Relaxed structures: Fm-3m Co2FeAl(110) on Pm-3m PrCd(110)

3 cells of Co2FeAl(110) on 3 of PrCd(110), with [1-1-2] along [1-11]; the film is strained by −3.5% and −3.5% in the plane and +3.9% along its normal. The learned potential PET-MAD placed the film on the substrate, for up to three pairs of terminations. DFT then relaxed up to 6 Å on each side of the interface, with the rest of the substrate held and the rest of the film rigid, and the same atoms of each slab alone.

The interface (18 Al, 15 Cd, 36 Co, 18 Fe and 15 Pr atoms), relaxed in r2SCAN+rVV10:
102
Lattice="3.8496 5.4442 0 -7.6992 5.4442 0 0 0 38.4" pbc="T T F"
Pr -3.849 5.443 7.152
Pr 0 5.443 7.152
Pr -3.849 10.887 7.152
Cd -1.921 2.724 7.41
Cd -5.771 8.168 7.41
Cd -1.921 8.168 7.41
Cd -5.769 5.447 9.822
Cd -1.919 5.447 9.822
Cd 1.931 5.447 9.822
Pr -0.004 2.72 10.102
Pr -3.854 8.164 10.102
Pr -0.004 8.164 10.102
Pr 0 0 12.797
Cd -1.925 2.722 12.797
Cd 1.925 2.722 12.797
Pr -3.85 5.444 12.797
Pr 0 5.444 12.797
Cd -1.925 8.166 12.797
Cd -5.778 5.454 15.435
Cd 1.894 5.422 15.469
Cd -1.887 5.499 15.47
Pr -0.033 2.693 15.552
Pr -3.81 2.78 15.558
Pr -3.851 8.174 15.553
Pr 0.001 5.466 18.238
Pr -3.832 10.741 18.245
Cd 1.778 2.759 18.32
Pr -3.868 5.611 18.254
Cd -1.788 8.158 18.318
Cd -1.908 2.735 18.36
Al -3.817 8.168 20.641
Co -0.54 3.197 20.695
Co 1.947 4.11 20.726
Co -1.88 6.782 20.725
Co 0.614 7.692 20.702
Al -1.276 0.932 20.816
Fe -5.109 3.63 20.84
Al -2.501 4.516 20.803
Fe -6.367 7.258 20.842
Co -6.983 5.021 20.869
Co -4.49 5.87 20.882
Fe 0.034 5.444 20.989
Co 0.03 1.361 22.835
Fe -1.889 2.724 22.792
Al 0.688 3.621 22.817
Co -3.808 4.085 22.832
Fe -3.164 6.358 22.817
Al -0.618 7.269 22.817
Co -5.075 7.722 22.812
Co -2.554 8.613 22.81
Fe -4.464 9.977 22.815
Co -1.259 4.978 22.868
Al -5.74 5.445 22.89
Co 1.329 5.912 22.871
Al -1.244 0.912 24.886
Co -3.176 2.269 24.858
Co -0.603 3.178 24.858
Fe -5.101 3.626 24.868
Co 1.956 4.085 24.864
Al -2.536 4.535 24.885
Co -7.025 4.991 24.873
Fe 0.035 5.445 24.887
Co -4.454 5.9 24.873
Co -1.886 6.806 24.865
Fe -6.377 7.265 24.869
Al -3.814 8.168 24.873
Co 0.035 1.362 26.904
Fe -1.89 2.723 26.904
Al 0.677 3.631 26.904
Co -3.814 4.085 26.904
Co -1.248 4.992 26.904
Al -5.739 5.446 26.904
Co 1.318 5.899 26.904
Fe -3.173 6.353 26.904
Al -0.606 7.26 26.904
Co -5.098 7.714 26.904
Co -2.531 8.621 26.904
Fe -4.456 9.982 26.904
Al -1.248 0.909 28.977
Co -3.173 2.27 28.977
Co -0.607 3.177 28.977
Fe -5.098 3.631 28.977
Co 1.96 4.085 28.977
Al -2.531 4.538 28.977
Co -7.022 4.992 28.977
Fe 0.035 5.446 28.977
Co -4.456 5.899 28.977
Co -1.89 6.807 28.977
Fe -6.381 7.26 28.977
Al -3.814 8.168 28.977
Co 0.035 1.362 31.05
Fe -1.89 2.723 31.05
Al 0.677 3.631 31.05
Co -3.814 4.085 31.05
Co -1.248 4.992 31.05
Al -5.739 5.446 31.05
Co 1.318 5.899 31.05
Fe -3.173 6.353 31.05
Al -0.606 7.26 31.05
Co -5.098 7.714 31.05
Co -2.531 8.621 31.05
Fe -4.456 9.982 31.05

The strained slab of Fm-3m Co2FeAl(110) alone (18 Al, 36 Co and 18 Fe atoms), relaxed in r2SCAN+rVV10:
72
Lattice="3.8496 5.4442 0 -7.6992 5.4442 0 0 0 24" pbc="T T F"
Al -1.245 0.912 6.822
Al -2.528 4.542 6.822
Al -3.812 8.171 6.822
Co -3.173 2.274 6.963
Co -0.601 3.179 6.963
Fe -5.095 3.634 7
Co 1.96 4.089 6.963
Co -7.017 4.994 6.963
Fe 0.038 5.449 7
Co -4.456 5.904 6.963
Co -1.884 6.809 6.963
Fe -6.378 7.264 7
Co 0.028 1.362 8.958
Fe -1.887 2.727 8.953
Al 0.679 3.634 8.988
Co -3.802 4.092 8.958
Co -1.255 4.992 8.958
Al -5.737 5.449 8.988
Co 1.331 5.906 8.958
Fe -3.17 6.356 8.953
Al -0.604 7.264 8.988
Co -5.085 7.721 8.958
Co -2.539 8.621 8.958
Fe -4.453 9.986 8.953
Al -1.245 0.912 11.006
Co -3.171 2.273 11.002
Co -0.603 3.181 11.002
Fe -5.095 3.634 11.002
Co 1.962 4.088 11.002
Al -2.529 4.542 11.006
Co -7.019 4.996 11.002
Fe 0.038 5.449 11.002
Co -4.454 5.902 11.002
Co -1.886 6.81 11.002
Fe -6.378 7.264 11.002
Al -3.812 8.171 11.006
Co 0.038 1.366 13.036
Fe -1.887 2.727 13.036
Al 0.679 3.634 13.036
Co -3.812 4.088 13.036
Co -1.245 4.995 13.036
Al -5.737 5.449 13.036
Co 1.321 5.903 13.036
Fe -3.17 6.356 13.036
Al -0.604 7.264 13.036
Co -5.095 7.717 13.036
Co -2.529 8.625 13.036
Fe -4.453 9.986 13.036
Al -1.246 0.912 15.109
Co -3.17 2.273 15.109
Co -0.604 3.181 15.109
Fe -5.095 3.634 15.109
Co 1.963 4.088 15.109
Al -2.529 4.542 15.109
Co -7.02 4.995 15.109
Fe 0.038 5.449 15.109
Co -4.453 5.903 15.109
Co -1.887 6.81 15.109
Fe -6.378 7.264 15.109
Al -3.812 8.171 15.109
Co 0.038 1.366 17.182
Fe -1.887 2.727 17.182
Al 0.679 3.634 17.182
Co -3.812 4.088 17.182
Co -1.245 4.995 17.182
Al -5.737 5.449 17.182
Co 1.321 5.903 17.182
Fe -3.17 6.356 17.182
Al -0.604 7.264 17.182
Co -5.095 7.717 17.182
Co -2.529 8.625 17.182
Fe -4.453 9.986 17.182
